Relaxed crystal structures

NaCrF3 (C2/c), relaxed in r2SCAN+U:
{"group": "I2/a", "cell": {"a": 7.727, "b": 5.743, "c": 5.906, "beta": 88.84}, "sites": [["Na", "4e", 0.25, 0.488, 0], ["Cr", "4a", 0, 0, 0], ["F", "4e", 0.25, 0.0938, 0], ["F", "8f", 0.9534, 0.2962, 0.1585]]}

InCrF3 (P4/mmm), relaxed in r2SCAN+U:
{"group": "P4/mmm", "cell": {"a": 3.994, "c": 4.763}, "sites": [["In", "1a", 0, 0, 0], ["Cr", "1d", 0.5, 0.5, 0.5], ["F", "1c", 0.5, 0.5, 0], ["F", "2e", 0, 0.5, 0.5]]}

InF (P4/nmm), relaxed in r2SCAN+U:
{"group": "P4/nmm", "origin": 2, "cell": {"a": 3.553, "c": 6.266}, "sites": [["In", "2c", 0.25, 0.25, 0.2464], ["F", "2c", 0.25, 0.25, 0.6084]]}

AgCrF3 (C2/c), relaxed in r2SCAN+U:
{"group": "I2/a", "cell": {"a": 7.851, "b": 5.859, "c": 5.882, "beta": 86.54}, "sites": [["Ag", "4e", 0.25, 0.4905, 0], ["Cr", "4a", 0, 0, 0], ["F", "4e", 0.25, 0.0606, 0], ["F", "8f", 0.9679, 0.2952, 0.1585]]}

AgCrF3 (C2/c), relaxed in r2SCAN+U:
{"group": "C2/c", "cell": {"a": 3.319, "b": 10.874, "c": 7.456, "beta": 86.3}, "sites": [["Ag", "4e", 0, 0.2535, 0.25], ["Cr", "4a", 0, 0, 0], ["F", "4e", 0, 0.9372, 0.25], ["F", "8f", 0.4107, 0.1265, 0.0445]]}

AgCrF3 (P-1), relaxed in r2SCAN+U:
{"group": "P-1", "cell": {"a": 5.61, "b": 5.619, "c": 5.799, "alpha": 60.22, "beta": 61.16, "gamma": 65.17}, "sites": [["Ag", "2i", 0.2486, 0.2495, 0.2585], ["Cr", "1a", 0, 0, 0], ["Cr", "1h", 0.5, 0.5, 0.5], ["F", "2i", 0.8229, 0.1481, 0.3054], ["F", "2i", 0.3784, 0.7031, 0.169], ["F", "2i", 0.1667, 0.333, 0.7216]]}

AgCrF3 (C2/c), relaxed in r2SCAN+U:
{"group": "I2/a", "cell": {"a": 9.25, "b": 5.394, "c": 5.305, "beta": 89.33}, "sites": [["Ag", "4e", 0.25, 0.4947, 0], ["Cr", "4a", 0, 0, 0], ["F", "4e", 0.25, 0.0524, 0], ["F", "8f", 0.9677, 0.3148, 0.1837]]}

CrF2 (Immm), relaxed in r2SCAN+U:
{"group": "Immm", "cell": {"a": 3.076, "b": 4.57, "c": 5.418}, "sites": [["Cr", "2a", 0, 0, 0], ["F", "4j", 0.5, 0, 0.2367]]}
